Relaxed structures: amorphous SiO2/HfO2 with an oxide layer of 50% Mo and 50% Sr

Each slab has the added oxide between SiO2 below and HfO2 above. Learned potentials melted, quenched and relaxed it. DFT then relaxed only its middle, for up to 12 steps.

A slab (Hf24Mo4O112Si24Sr4), relaxed in r2SCAN:
168
Lattice="10.5 0 0 0 10.5 0 0 0 30" pbc="T T F"
O 9.397 2.346 5.232
O 8.346 4.826 5.239
O 0.727 4.237 5.265
Si 9.644 3.925 5.634
O 1.41 1.772 5.702
O 10.32 10.194 5.723
O 6.551 6.678 5.845
O 3.377 3.662 5.909
Si 10.37 1.303 6.018
Si 1.814 3.294 6.112
O 2.364 9.515 6.227
Si 7.235 5.285 6.355
O 6.019 4.172 6.5
O 4.699 8.564 6.451
Si 0.819 9.331 6.678
O 4.219 6.012 6.77
Si 5.361 7.169 6.837
Si 4.443 4.417 6.893
O 0.429 7.787 7.006
O 9.6 4.135 7.221
Si 3.451 9.07 7.355
O 9.992 1.498 7.599
O 1.483 3.366 7.71
O 7.773 5.666 7.865
O 2.749 7.837 8.193
O 0.869 9.965 8.178
Si 0.24 4.218 8.339
O 4.112 3.984 8.418
Si 1.226 7.245 8.354
O 5.928 7.349 8.365
O 4.053 10.207 8.358
O 0.948 5.666 8.451
Si 10.428 0.563 8.853
Si 7.15 6.556 9.078
O 9.076 10.397 9.41
O 6.431 0.228 9.602
O 9.911 3.714 9.633
O 8.187 7.573 9.82
O 0.667 7.761 9.762
Si 4.858 10.343 9.767
Si 3.593 4.174 9.923
O 0.804 1.23 10.014
O 2.199 3.417 10.307
O 6.611 5.576 10.258
Si 7.859 0.314 10.385
O 3.4 5.716 10.433
O 4.585 8.987 10.625
O 4.218 1.019 10.686
O 8.232 1.856 10.856
O 4.766 3.561 10.856
Si 9.226 3.169 11.016
Si 1.351 2.284 11.113
Si 0.887 7.827 11.347
Si 8.374 8.081 11.383
O 7.798 9.612 11.506
O 2.03 8.959 11.626
O 8.461 4.4 11.709
Si 7.2 5.41 11.768
O 0.04 2.821 11.899
O 9.91 8.136 11.902
Si 3.632 8.854 11.939
Si 3.047 6.06 12.006
O 1.467 6.448 12.014
O 2.274 1.619 12.248
Si 3.805 1.133 12.255
O 7.621 6.91 12.26
Si 4.795 3.834 12.44
O 3.891 7.362 12.512
O 3.498 4.735 12.849
O 6.128 4.688 12.762
O 3.989 10.145 12.89
O 4.663 2.309 13.087
O 8.739 1.696 14.98
O 6.21 0.105 15.054
O 2.467 0.852 15.103
O 8.934 9.496 15.061
O 2.358 6.1 15.162
Mo 7.899 0.296 15.656
O 5.972 4.076 15.747
O 5.828 6.789 15.713
Sr 4.847 1.984 15.822
O 2.415 3.6 16.22
O 1.713 8.942 16.244
Mo 2.108 0.1 16.603
Mo 2.31 5.265 16.632
Mo 5.994 5.445 16.791
Sr 5.345 8.854 16.799
Sr 9.507 3.019 16.936
Sr 9.767 8.18 16.94
O 7.488 1.612 17.155
O 0.626 5.697 17.247
O 3.856 0.333 17.277
O 0.617 0.886 17.253
O 7.712 5.726 17.258
O 4.049 5.782 17.312
O 7.682 9.678 17.3
O 5.862 4.66 18.776
Hf 7.46 0.559 18.93
O 9.698 9.65 18.938
O 2.337 4.607 19.002
O 5.819 7.14 19.003
O 2.246 9.834 19.011
O 5.654 9.84 19.005
O 5.706 1.822 19.076
O 9.328 1.765 19.122
O 9.333 4.496 19.065
O 9.347 7.033 19.138
O 2.319 1.847 19.193
O 2.329 7.075 19.155
Hf 7.649 5.794 19.434
Hf 0.571 0.538 19.484
Hf 4.002 0.552 19.456
Hf 0.578 5.756 19.453
Hf 4.051 5.839 19.461
O 7.617 9.59 20.549
Hf 5.847 3.13 20.597
Hf 9.28 3.129 20.635
Hf 2.334 3.225 20.619
Hf 2.293 8.479 20.63
Hf 5.854 8.497 20.585
Hf 9.361 8.503 20.596
O 4.142 4.335 20.784
O 7.513 4.349 20.815
O 0.582 4.33 20.866
O 4.035 9.594 20.877
O 7.528 1.827 21.004
O 7.546 7.087 21.046
O 0.605 9.636 21.007
O 0.537 1.848 21.087
O 4.081 1.834 21.092
O 0.574 7.075 21.062
O 4.118 7.086 21.069
O 2.32 2.979 22.733
O 5.82 2.981 22.734
O 9.314 2.983 22.735
O 2.319 8.231 22.745
O 5.821 8.233 22.746
O 9.312 8.235 22.747
O 2.321 0.452 22.93
O 5.822 0.453 22.934
O 9.321 0.455 22.934
O 2.322 5.706 22.937
O 5.823 5.706 22.938
O 9.322 5.708 22.941
Hf 0.571 1.568 23.216
Hf 4.073 1.567 23.216
Hf 7.571 1.571 23.219
Hf 0.571 6.821 23.23
Hf 4.074 6.819 23.23
Hf 7.571 6.824 23.233
Hf 2.322 4.23 24.319
Hf 5.823 4.23 24.322
Hf 9.322 4.232 24.322
Hf 2.321 9.486 24.325
Hf 5.821 9.485 24.328
Hf 9.32 9.488 24.329
O 0.573 0.133 24.747
O 4.07 0.133 24.748
O 0.571 2.938 24.687
O 4.071 2.937 24.688
O 7.57 2.938 24.694
O 0.569 8.191 24.7
O 4.07 8.191 24.702
O 7.569 8.192 24.708
O 7.572 0.135 24.75
O 0.575 5.378 24.753
O 4.072 5.377 24.752
O 7.573 5.379 24.754

A slab (Hf24Mo4O112Si24Sr4), relaxed in r2SCAN:
168
Lattice="10.5 0 0 0 10.5 0 0 0 30" pbc="T T F"
O 9.19 0.723 5.293
O 6.332 1.3 5.272
O 3.861 0.31 5.436
O 1.359 10.039 5.519
O 3.289 8.157 5.699
O 3.444 5.372 5.852
Si 7.74 1.018 6.047
Si 4.929 1.329 6.126
Si 2.856 9.693 6.082
Si 10.483 0.13 6.164
O 4.402 2.863 6.206
Si 3.821 6.833 6.479
O 5.456 6.79 6.496
Si 3.469 4.04 6.802
O 7.414 4.981 6.765
O 7.447 10.14 6.829
O 1.947 3.514 6.851
O 8.003 7.577 6.862
O 0.426 1.409 7.034
O 7.867 2.301 7.033
O 9.841 3.925 7
O 9.927 9.384 7.038
Si 6.879 6.454 7.19
Si 0.567 2.962 7.426
Si 8.284 3.799 7.461
Si 8.409 9.022 7.467
O 5.157 0.792 7.66
O 3.045 9.826 7.712
O 3.082 6.84 7.957
O 3.98 4.497 8.307
O 5.314 8.679 8.48
Si 4.472 10.071 8.485
O 6.716 6.516 8.809
O 0.556 2.949 9.044
O 8.104 3.951 9.053
Si 3.458 5.816 9.109
O 8.279 9.181 9.059
Si 5.785 7.57 9.618
O 2.093 5.401 9.841
O 4.317 10.344 10.043
O 2.553 1.726 10.102
O 4.461 6.666 10.06
Si 1.029 2.25 10.415
Sr 10.171 9.352 10.35
Si 7.558 4.112 10.592
Si 3.548 0.854 11.01
O 0.06 1.148 11.009
O 6.45 8.03 11.009
O 6.239 5.024 11.08
O 7.145 2.645 11.19
O 8.875 4.611 11.437
Si 1.943 4.867 11.351
O 9.016 7.21 11.444
O 1.26 3.424 11.541
O 4.669 1.716 11.76
O 3.483 4.792 11.879
O 0.788 5.887 11.912
Si 7.745 8.192 11.982
O 8.386 9.632 12.049
O 2.668 10.49 12.023
Si 9.675 5.87 12.051
Si 6.021 2.335 12.33
Si 5.064 5.012 12.276
O 5.564 3.689 13.098
Sr 9.487 0.843 13.181
O 0.731 9.079 13.153
O 4.945 6.261 13.311
Si 2.222 9.635 13.311
O 6.752 1.317 13.35
O 7.434 7.537 13.449
O 3.315 8.432 13.495
O 9.514 5.839 13.701
O 2.154 6.195 14.43
O 6.125 9.465 14.452
O 2.203 0.217 14.575
Mo 3.705 6.914 14.626
Si 6.273 0.532 14.695
O 9.354 3.022 14.654
Si 7.09 8.206 14.899
Mo 9.237 4.679 15.125
Sr 0.254 7.866 15.223
O 5.038 1.213 15.45
O 10.37 -0.001 15.516
O 8.456 8.751 15.605
O 7.477 0.783 15.792
O 7.671 5.066 15.774
O 6.193 7.263 15.848
O 4.198 5.609 15.902
O 1.511 2.6 15.962
O 3.365 8.126 15.973
Mo 1.417 0.887 16.17
O 10.466 5.23 16.248
O 6.066 3.53 16.999
Hf 5.941 5.513 17.038
Hf 8.876 10.379 17.013
O 2.792 0.326 17.123
Sr 2.27 4.64 17.097
Hf 5.902 1.633 17.194
O 0.26 0.756 17.817
Hf 3.354 8.934 17.817
O 1.478 8.159 17.951
O 5.262 10 18.074
O 7.725 1.201 18.226
O 8.283 9.041 18.25
O 7.169 6.349 18.441
O 4.667 7.533 18.532
O 4.344 4.91 18.58
O 4.553 1.939 18.664
Hf 6.537 8.515 18.977
O 1.084 5.769 19.113
O 1.229 3.119 19.248
O 8.037 3.745 19.375
O 2.87 9.965 19.613
Hf 1.116 0.878 19.922
Hf 0.872 7.912 19.872
Hf 8.024 1.96 20.012
Hf 4.617 0.371 20.109
Hf 4.502 3.399 20.072
O 0.191 9.711 20.05
Hf 7.886 5.556 20.195
Hf 4.454 6.281 20.155
Mo 1.051 4.514 20.342
O 6.212 9.776 20.439
O 5.936 4.715 20.545
O 9.634 7.112 20.54
O 9.898 1.792 20.626
O 6.304 7.187 20.636
O 2.748 7.344 20.633
O 2.99 1.858 20.677
O 6.062 2.016 20.663
O 2.957 4.601 20.748
O 9.873 4.537 20.836
O 1.034 0.681 22.273
O 4.53 0.682 22.275
O 8.032 0.681 22.274
O 1.034 5.932 22.278
O 4.531 5.931 22.279
O 8.029 5.933 22.278
O 1.031 3.203 22.466
O 4.531 3.204 22.471
O 8.032 3.204 22.469
O 1.031 8.453 22.469
O 4.534 8.456 22.468
O 8.03 8.453 22.472
Hf 2.781 2.085 22.759
Hf 6.281 2.086 22.759
Hf 9.781 2.085 22.759
Hf 2.782 7.336 22.762
Hf 6.28 7.334 22.765
Hf 9.781 7.335 22.763
Hf 1.032 4.669 23.857
Hf 4.531 4.669 23.86
Hf 8.031 4.669 23.858
Hf 1.032 9.92 23.855
Hf 4.533 9.92 23.856
Hf 8.032 9.919 23.858
O 2.78 0.709 24.232
O 6.282 0.704 24.226
O 9.781 0.705 24.228
O 2.781 5.96 24.234
O 6.278 5.955 24.234
O 9.782 5.956 24.232
O 2.779 3.518 24.286
O 6.282 3.514 24.288
O 9.782 3.516 24.286
O 2.783 8.77 24.285
O 6.281 8.763 24.293
O 9.782 8.766 24.289

A slab (Hf24Mo4O112Si24Sr4), relaxed in r2SCAN:
168
Lattice="10.5 0 0 0 10.5 0 0 0 30" pbc="T T F"
O 3.067 4.83 5.242
O 4.667 7.1 5.31
O 5.625 4.54 5.362
O 2.52 8.545 5.437
O 5.421 1.825 5.623
O 1.335 2.779 5.652
O 0.708 10.421 5.694
Si 4.436 5.567 5.756
O 0.04 7.7 5.772
O 4.965 9.688 5.755
O 9.241 5.176 5.883
Si 4.02 8.399 6.046
O 3.071 0.876 6.143
O 7.597 3.036 6.121
Si 5.995 3.208 6.227
Si 1.106 8.886 6.155
Si 1.522 1.25 6.257
Si 2.011 4.146 6.284
Si 4.64 0.647 6.388
Si 10.241 6.297 6.55
O 1.077 5.396 6.738
Si 8.636 4.002 6.852
O 4.352 5.691 7.377
O 9.753 3.099 7.593
O 2.792 3.655 7.637
O 3.855 8.33 7.676
O 1.115 1.322 7.802
O 5.402 3.393 7.751
O 1.316 8.785 7.781
O 5.012 0.699 7.973
O 7.817 4.798 8.008
O 9.558 6.74 7.969
Si 4.153 4.334 8.236
Si 10.461 2.067 8.611
Si 2.661 8.774 8.698
Si 8.626 5.834 8.938
Si 4.859 0.022 9.422
O 9.583 0.965 9.415
O 7.375 6.905 9.515
O 3.287 10.016 9.516
O 0.724 3.016 9.666
O 6.062 9.427 9.662
O 4.416 4.57 9.808
O 2.574 7.521 9.754
O 9.35 5.033 10.104
Si 6.466 7.981 10.407
O 4.859 1.236 10.505
O 0.374 9.496 10.768
Si 9.924 0.333 10.883
O 4.922 7.665 10.968
Si 0.953 2.824 11.228
Si 3.321 7.308 11.198
Si 4.744 4.794 11.414
O 0.246 6.76 11.352
O 2.482 2.444 11.533
Si 9.943 5.379 11.579
O 8.565 0.004 11.684
O 0.145 1.513 11.739
Si 4.011 1.887 11.731
O 7.425 8.208 11.7
O 3.486 5.793 11.795
Si 0.605 8.255 11.847
O 0.467 4.162 11.99
O 6.173 5.346 11.97
O 4.746 3.308 12.075
O 2.236 8.148 12.173
O 8.745 5.503 12.605
Si 8.348 9.163 12.645
O 9.902 8.608 12.927
O 4.06 0.978 13.017
Si 7.264 5.147 13.25
Sr 6.555 1.475 13.6
O 7.312 3.685 13.893
O 7.556 9.606 13.938
Sr 2.354 2.207 14.344
O 2.528 4.572 14.547
O 7.049 6.182 14.464
O 0.029 1.546 14.718
O 3.961 6.927 15.024
O 1.004 6.821 15.171
O 4.69 2.313 15.267
Sr 6.075 8.139 15.255
Mo 2.599 5.993 15.56
O 7.873 1.357 15.715
Mo 9.526 0.905 15.985
O 9.862 9.621 16.158
O 5.271 10.291 16.197
Sr 7.718 4.871 16.422
Mo 4.676 1.337 16.694
Hf 0.291 7.921 16.754
O 2.902 1.346 17.148
O 2.864 5.231 17.19
O 9.499 6.537 17.225
O 2.258 7.681 17.252
O 9.989 1.773 17.453
O 6.29 6.763 17.495
O 5.798 2.259 17.741
Hf 2.768 6.611 18.823
O 0.225 8.268 18.759
O 4.589 7.947 18.944
O 4.525 0.229 19.082
O 7.846 5.358 19.065
O 0.855 0.193 19.166
O 7.932 0.184 19.241
Hf 2.595 1.28 19.246
O 8.012 2.66 19.169
O 4.598 5.521 19.154
O 0.925 5.715 19.234
Mo 6.114 6.874 19.243
O 7.78 7.875 19.184
Hf 9.507 6.701 19.323
O 1.134 2.697 19.509
Hf 6.335 1.46 19.562
Hf 9.735 1.551 19.561
O 3.797 2.724 19.831
O 2.552 8.138 20.378
Hf 7.929 4.09 20.637
Hf 0.803 9.237 20.554
Hf 4.344 9.327 20.567
Hf 0.837 4.291 20.675
Hf 4.543 4.259 20.715
Hf 7.908 9.287 20.697
O 6.076 8.168 20.803
O 6.195 2.977 20.888
O 9.609 8.119 20.947
O 9.676 2.991 20.989
O 6.253 5.572 21.045
O 2.691 0.178 21.055
O 9.667 0.187 21.135
O 2.695 5.17 21.105
O 9.616 5.467 21.072
O 6.136 0.157 21.154
O 0.916 4.283 22.781
O 4.413 4.281 22.782
O 7.913 4.282 22.78
O 0.915 9.533 22.779
O 4.413 9.531 22.78
O 7.915 9.532 22.778
O 0.916 1.56 22.974
O 4.415 1.559 22.975
O 7.914 1.558 22.973
O 0.916 6.809 22.974
O 4.415 6.808 22.977
O 7.916 6.808 22.973
Hf 2.665 0.446 23.264
Hf 6.164 0.446 23.263
Hf 9.665 0.446 23.262
Hf 2.664 5.695 23.266
Hf 6.165 5.695 23.265
Hf 9.666 5.695 23.265
Hf 0.916 3.031 24.363
Hf 4.415 3.03 24.365
Hf 7.915 3.03 24.364
Hf 0.915 8.282 24.364
Hf 4.416 8.281 24.365
Hf 7.916 8.281 24.361
O 2.662 4.326 24.741
O 6.165 4.327 24.74
O 9.665 4.324 24.737
O 2.663 9.576 24.738
O 6.166 9.576 24.737
O 9.663 9.575 24.735
O 2.666 1.884 24.788
O 6.165 1.885 24.788
O 9.665 1.884 24.787
O 2.665 7.135 24.79
O 6.167 7.136 24.788
O 9.665 7.134 24.789

A slab (Hf24Mo4O112Si24Sr4), relaxed in r2SCAN:
168
Lattice="10.5 0 0 0 10.5 0 0 0 30" pbc="T T F"
O 4.816 9.271 5.256
O 5.303 1.534 5.383
O 2.946 6.941 5.48
O 7.318 10.379 5.468
O 1.127 8.597 5.57
O 5.71 4.229 5.684
Si 5.718 0.02 5.83
O 1.994 0.681 5.9
O 0.053 6.23 6.047
O 5.503 6.865 5.964
Si 4.252 7.87 5.972
O 3.381 3.003 6.231
O 7.854 5.862 6.182
Si 1.434 7.113 6.165
O 9.991 10.393 6.174
O 0.699 2.908 6.34
Si 5.011 2.874 6.265
Si 1.025 9.971 6.399
Si 8.499 0.38 6.48
O 8.59 2.023 6.457
Si 6.28 5.552 6.471
Si 2.096 2.129 6.656
Si 9.253 5.872 7.015
Si 9.8 2.844 7.187
O 3.852 8.416 7.439
O 5.594 0.103 7.453
O 9.397 4.352 7.553
O 5.571 2.79 7.809
O 1.685 7.072 7.785
O 1.512 9.627 7.929
O 8.112 10.235 7.923
O 6.005 5.307 8.072
O 2.183 1.842 8.26
O 9.069 6.907 8.278
Si 2.499 8.381 8.321
O 10.091 1.973 8.524
Si 6.66 10.375 8.635
Si 5.738 3.947 8.948
Si 0.961 1.947 9.364
O 6.303 9.1 9.521
O 9.363 9.102 9.635
Si 8.938 7.5 9.737
O 6.485 1.048 9.758
O 7.085 3.467 9.86
O 2.898 8.313 9.853
O 4.516 4.021 10.001
O 7.427 6.998 10.133
O 0.808 0.585 10.279
O 0.761 3.301 10.26
Si 9.838 10.368 10.539
O 8.842 1.131 10.561
Si 7.472 2.027 10.581
Si 6.547 8.17 10.819
O 9.768 7.115 11.087
O 5.099 7.83 11.391
Si 3.549 8.432 11.365
Si 4.093 3.636 11.528
O 2.702 2.831 11.638
Si 1.214 3.501 11.818
O 7.648 8.673 11.975
O 10.046 9.649 12.001
O 3.401 9.866 11.963
O 7.464 2.245 12.229
O 5.026 2.512 12.187
O 2.71 7.324 12.225
Si 9.287 8.161 12.259
O 1.407 5.035 12.358
O 4.013 4.995 12.395
Sr 1.6 0.45 12.938
Si 2.729 5.889 12.922
O 0.454 2.711 12.962
Si 6.206 2.273 13.235
O 9.411 7.72 13.735
O 6.104 0.914 14.131
O 6.071 3.503 14.345
O 2.629 5.958 14.512
O 5.313 8.938 14.62
Sr 7.91 9.36 14.597
O 10.23 0.004 14.788
O 3.147 0.161 14.895
Sr 0.706 4.269 14.88
O 3.156 3.3 14.984
Mo 4.797 10.44 15.311
Mo 4.726 3.461 15.667
O 8.382 7.68 16.224
O 0.538 6.55 16.332
O 5.018 1.902 16.369
O 0.182 2.152 16.392
Mo 10.308 0.452 16.472
Sr 2.962 7.288 16.528
O 4.767 4.741 16.899
O 8.597 10.485 16.936
O 4.823 9.895 16.997
O 1.185 9.888 17.058
O 8.684 5.193 17.174
Mo 9.505 6.801 17.176
O 9.644 8.245 18.468
O 3.173 8.641 18.738
O 6.628 3.436 18.823
O 3.011 5.978 18.774
O 6.615 8.673 18.824
O 10.201 0.511 18.892
O 3.178 0.687 18.927
O 6.608 0.664 18.905
O 10.178 3.435 18.925
O 3.072 3.472 18.888
O 6.602 5.915 18.975
O 10.249 5.93 18.965
Hf 4.895 4.619 19.145
Hf 4.916 9.88 19.149
Hf 8.259 9.909 19.062
Hf 1.574 9.979 19.105
Hf 8.316 4.561 19.195
Hf 1.383 4.553 19.372
Hf 3.108 7.273 20.345
Hf 6.623 2.031 20.381
Hf 10.128 1.98 20.39
Hf 3.162 2.055 20.42
Hf 6.61 7.32 20.386
Hf 10.047 7.307 20.443
O 1.26 8.415 20.384
O 8.377 3.121 20.649
O 4.894 3.185 20.614
O 4.844 8.416 20.611
O 8.384 8.469 20.628
O 1.406 0.64 20.833
O 4.885 0.643 20.844
O 8.396 0.622 20.784
O 1.382 3.145 20.778
O 4.773 5.884 20.794
O 8.403 5.88 20.825
O 1.414 5.896 20.898
O 3.126 1.787 22.512
O 6.621 1.783 22.514
O 10.126 1.782 22.518
O 3.128 7.037 22.52
O 6.623 7.033 22.523
O 10.123 7.033 22.523
O 3.12 4.51 22.715
O 6.622 4.509 22.714
O 10.126 4.506 22.713
O 3.121 9.761 22.718
O 6.624 9.756 22.713
O 10.123 9.757 22.709
Hf 1.372 0.373 22.999
Hf 4.874 0.371 23
Hf 8.373 0.372 22.999
Hf 1.373 5.621 23.007
Hf 4.872 5.623 23.008
Hf 8.375 5.623 23.005
Hf 3.122 3.034 24.099
Hf 6.621 3.035 24.098
Hf 10.123 3.036 24.1
Hf 3.122 8.287 24.104
Hf 6.624 8.285 24.104
Hf 10.123 8.289 24.102
O 1.38 1.741 24.472
O 4.875 1.741 24.472
O 8.366 1.744 24.47
O 1.371 4.181 24.532
O 4.869 4.181 24.528
O 8.374 4.183 24.525
O 1.379 6.993 24.476
O 4.873 6.99 24.482
O 8.375 6.993 24.478
O 1.369 9.434 24.526
O 4.874 9.43 24.526
O 8.374 9.434 24.526

A slab (Hf24Mo4O112Si24Sr4), relaxed in r2SCAN:
168
Lattice="10.5 0 0 0 10.5 0 0 0 30" pbc="T T F"
O 3.835 1.949 5.275
O 5.42 7.312 5.274
O 7.179 9.641 5.435
O 4.566 9.791 5.357
O 4.214 4.76 5.522
O 2.009 0.063 5.709
O 2.869 7.014 5.813
O 0.617 8.298 5.766
Si 5.799 8.831 5.84
O 9.753 10.49 5.767
Si 3.579 0.453 5.918
O 0.619 5.64 5.901
Si 4.319 6.324 6.017
O 7.817 1.751 6.124
Si 3.627 3.347 6.121
Si 8.202 0.136 6.247
O 2.006 3.444 6.299
Si 0.658 9.84 6.263
O 9.778 3.491 6.409
Si 1.352 7.005 6.361
Si 0.667 4.243 6.731
Si 8.435 2.931 7.109
O 5.976 8.555 7.433
O 3.978 0.544 7.496
O 4.425 3.103 7.517
O 7.401 4.099 7.632
O 4.625 6.351 7.62
O 8.092 10.269 7.842
O 0.725 9.852 7.872
O 1.272 7.04 7.995
O 0.771 4.534 8.33
Si 4.677 1.736 8.355
Si 5.634 7.336 8.446
O 8.822 2.155 8.476
O 6.238 1.427 8.679
Si 7.788 0.97 8.89
O 6.863 6.361 8.896
Si 6.899 4.775 9.049
Si 1.45 5.793 9.055
O 2.835 9.573 9.441
Si 1.26 9.951 9.373
O 2.971 5.437 9.469
O 0.98 0.98 9.828
O 3.996 1.744 9.813
O 5.445 4.516 9.805
O 4.853 7.815 9.767
O 8.061 4.472 10.107
O 0.385 8.974 10.302
O 8.164 0.491 10.4
O 0.659 5.946 10.466
Si 3.949 9.026 10.492
Si 4.057 4.939 10.579
O 0.814 3.353 10.963
O 8.761 7.385 10.992
Si 0.968 1.769 11.231
O 5.032 9.845 11.253
Si 3.854 2.064 11.398
O 3.597 3.662 11.41
Si 9.977 8.254 11.425
Si 0.449 4.77 11.608
O 2.92 8.34 11.604
Si 7.94 4.627 11.709
O 3.966 6.062 11.8
Si 8.766 0.478 11.923
O 2.418 1.458 11.93
Sr 6.676 7.999 11.98
O 10.134 1.349 12.073
O 7.469 3.138 12.177
O 9.492 4.755 12.287
O 5.116 1.824 12.37
O 9.254 9.467 12.365
O 7.049 5.666 12.503
Mo 2.41 6.89 12.591
O 0.58 7.668 12.553
O 1.538 5.214 12.744
O 7.54 0.77 12.945
Si 6.563 2.104 13.054
O 2.796 7.294 14.18
O 6.454 2.696 14.534
Sr 8.034 4.633 14.649
Sr 0.06 8.78 14.687
O 2.049 10.323 14.796
O 8.745 7.126 15.216
O 9.722 0.367 15.323
O 9.854 3.175 15.263
O 6.037 7.295 15.448
O 4.858 10.439 15.367
Mo 3.269 10.364 16.023
Mo 9.717 1.795 16.314
Mo 7.428 7.249 16.429
Sr 5.665 2.127 16.684
O 7.555 5.47 17.011
O 3.289 1.364 17.072
O 8.076 1.886 17.099
O 7.726 8.887 17.102
O 2.978 8.954 17.089
O 0.6 1.782 17.413
O 3.695 3.683 18.719
Hf 2.296 2.049 18.848
O 6.447 3.447 18.816
O 8.97 7.101 18.844
O 6.497 7.16 18.764
O 9.115 0.099 18.893
O 6.507 0.188 18.874
O 8.969 3.606 18.928
O 1.207 3.794 18.893
O 3.757 6.94 18.865
O 1.237 7 18.864
O 1.635 0.002 19.014
Hf 7.835 5.322 19.121
Hf 2.486 8.607 19.087
Hf 7.926 1.83 19.248
Hf 7.889 8.901 19.183
Hf 2.583 5.332 19.321
O 4.038 1.625 20.047
O 4.098 8.997 20.232
Hf 5.116 3.517 20.293
Hf 5.209 7.068 20.297
Hf 0.048 0.081 20.372
Hf 5.29 0.112 20.441
Hf 10.381 3.628 20.424
Hf 10.371 7.083 20.398
O 9.345 8.86 20.648
O 9.339 1.82 20.7
O 1.344 1.918 20.739
O 4.054 5.274 20.703
O 6.544 5.338 20.729
O 9.268 5.368 20.657
O 1.346 8.744 20.843
O 6.585 8.822 20.829
O 6.545 1.865 20.882
O 1.312 5.361 20.907
O 0.174 0.088 22.505
O 5.424 0.083 22.502
O 0.177 3.579 22.51
O 5.422 3.595 22.509
O 0.18 7.082 22.511
O 5.425 7.085 22.509
O 2.701 0.088 22.697
O 7.948 0.084 22.708
O 2.701 3.589 22.708
O 7.95 3.589 22.703
O 2.704 7.086 22.705
O 7.956 7.083 22.698
Hf 1.586 1.837 22.991
Hf 6.838 1.837 22.99
Hf 1.588 5.337 22.996
Hf 6.835 5.337 22.994
Hf 1.588 8.838 22.988
Hf 6.837 8.832 22.99
Hf 4.172 0.087 24.085
Hf 9.424 0.084 24.09
Hf 4.172 3.589 24.095
Hf 9.422 3.584 24.092
Hf 4.173 7.088 24.094
Hf 9.421 7.083 24.091
O 0.215 1.832 24.464
O 3.025 1.835 24.516
O 5.464 1.839 24.457
O 8.275 1.838 24.518
O 0.215 5.333 24.466
O 3.024 5.34 24.525
O 5.466 5.34 24.468
O 8.274 5.337 24.52
O 0.215 8.839 24.458
O 3.025 8.841 24.515
O 5.465 8.838 24.461
O 8.275 8.83 24.518
